Relaxed crystal structures

ScCuGe (F-43m), relaxed in r2SCAN:
{"group": "F-43m", "cell": {"a": 5.913}, "sites": [["Sc", "4b", 0.5, 0.5, 0.5], ["Cu", "4c", 0.25, 0.25, 0.25], ["Ge", "4a", 0, 0, 0]]}

Sc2Ni2GeTe (I-42d), relaxed in r2SCAN:
{"group": "I-42d", "cell": {"a": 5.963, "c": 11.911}, "sites": [["Sc", "8c", 0, 0, 0.241], ["Ni", "8d", 0.2452, 0.25, 0.125], ["Ge", "4a", 0, 0, 0], ["Te", "4b", 0, 0, 0.5]]}

Sc2Pt2GeTe (I-42d), relaxed in r2SCAN:
{"group": "I-42d", "cell": {"a": 6.274, "c": 12.531}, "sites": [["Sc", "8c", 0, 0, 0.2449], ["Pt", "8d", 0.2331, 0.25, 0.125], ["Ge", "4a", 0, 0, 0], ["Te", "4b", 0, 0, 0.5]]}

ScOsGe (P-62m), relaxed in r2SCAN:
{"group": "P-62m", "cell": {"a": 6.966, "c": 3.44}, "sites": [["Sc", "3g", 0.5989, 0, 0.5], ["Os", "3f", 0.2551, 0, 0], ["Ge", "2c", "1/3", "2/3", 0], ["Ge", "1b", 0, 0, 0.5]]}

ScOsGe (P-62m), relaxed in PBEsol:
{"group": "P-62m", "cell": {"a": 6.919, "c": 3.427}, "sites": [["Sc", "3g", 0.5982, 0, 0.5], ["Os", "3f", 0.2558, 0, 0], ["Ge", "2c", "1/3", "2/3", 0], ["Ge", "1b", 0, 0, 0.5]]}

Sc3Os3Ge2Si (P-62m), relaxed in r2SCAN:
{"group": "P-62m", "cell": {"a": 6.963, "c": 3.361}, "sites": [["Sc", "3g", 0.6015, 0, 0.5], ["Os", "3f", 0.2492, 0, 0], ["Ge", "2c", "1/3", "2/3", 0], ["Si", "1b", 0, 0, 0.5]]}

Sc3Os3Ge2B (P-62m), relaxed in r2SCAN:
{"group": "P-62m", "cell": {"a": 6.858, "c": 3.272}, "sites": [["Sc", "3g", 0.6195, 0, 0.5], ["Os", "3f", 0.2377, 0, 0], ["Ge", "2c", "1/3", "2/3", 0], ["B", "1b", 0, 0, 0.5]]}

Sc3Os2IrGe2B (Amm2), relaxed in r2SCAN:
{"group": "Amm2", "cell": {"a": 3.321, "b": 11.836, "c": 6.807}, "sites": [["Sc", "2b", 0.5, 0, 0.615], ["Sc", "4e", 0.5, 0.1926, 0.1922], ["Ir", "2a", 0, 0, 0.2356], ["Os", "4d", 0, 0.1177, 0.8831], ["Ge", "4d", 0, 0.3328, 0.0012], ["B", "2b", 0.5, 0, -0.0056]]}

Sc3ReOs2Ge2B (Amm2), relaxed in r2SCAN:
{"group": "Amm2", "cell": {"a": 3.285, "b": 11.881, "c": 6.906}, "sites": [["Sc", "2b", 0.5, 0, 0.622], ["Sc", "4e", 0.5, 0.1904, 0.1821], ["Re", "2a", 0, 0, 0.232], ["Os", "4d", 0, 0.1198, 0.8763], ["Ge", "4d", 0, 0.3354, -0.0097], ["B", "2b", 0.5, 0, -0.005]]}

Sc6Os6Ge4BAs (P-62m), relaxed in r2SCAN:
{"group": "P-62m", "cell": {"a": 6.82, "c": 6.936}, "sites": [["Sc", "3f", 0.6088, 0, 0], ["Sc", "3g", 0.5966, 0, 0.5], ["Os", "6i", 0.2421, 0, 0.2242], ["Ge", "4h", "1/3", "2/3", 0.2521], ["B", "1a", 0, 0, 0], ["As", "1b", 0, 0, 0.5]]}

Sc3Os3BeGe2 (P-62m), relaxed in r2SCAN:
{"group": "P-62m", "cell": {"a": 6.859, "c": 3.363}, "sites": [["Sc", "3g", 0.6198, 0, 0.5], ["Os", "3f", 0.246, 0, 0], ["Ge", "2c", "1/3", "2/3", 0], ["Be", "1b", 0, 0, 0.5]]}

Sc6Os6Ge3SiB2 (P-6), relaxed in r2SCAN:
{"group": "P-6", "cell": {"a": 6.834, "c": 6.545}, "sites": [["Sc", "6l", 0.6186, 0.0008, 0.2504], ["Os", "3j", 0.238, -0.0001, 0], ["Os", "3k", 0.2426, 0.0051, 0.5], ["Ge", "1c", "1/3", "2/3", 0], ["Ge", "1d", "1/3", "2/3", 0.5], ["Ge", "1e", "2/3", "1/3", 0], ["Si", "1f", "2/3", "1/3", 0.5], ["B", "2g", 0, 0, 0.25]]}

Sc3Os3Ge2B (Pnma), relaxed in r2SCAN:
{"group": "Pnma", "cell": {"a": 6.6, "b": 11.492, "c": 7.424}, "sites": [["Sc", "4c", 0.0218, 0.25, 0.6622], ["Sc", "8d", 0.0106, 0.5929, 0.6874], ["Os", "4c", 0.1536, 0.25, 0.0721], ["Os", "8d", 0.1561, 0.6141, 0.0463], ["Ge", "8d", 0.7816, 0.5768, 0.1161], ["B", "4c", 0.7881, 0.25, 0.1517]]}

Sc3Os3Ge2B (P-6), relaxed in r2SCAN:
{"group": "P-6", "cell": {"a": 6.864, "c": 3.33}, "sites": [["Sc", "3k", 0.608, 0.0289, 0.5], ["Os", "3j", 0.2699, 0.0094, 0], ["Ge", "1c", "1/3", "2/3", 0], ["B", "1e", "2/3", "1/3", 0], ["Ge", "1b", 0, 0, 0.5]]}
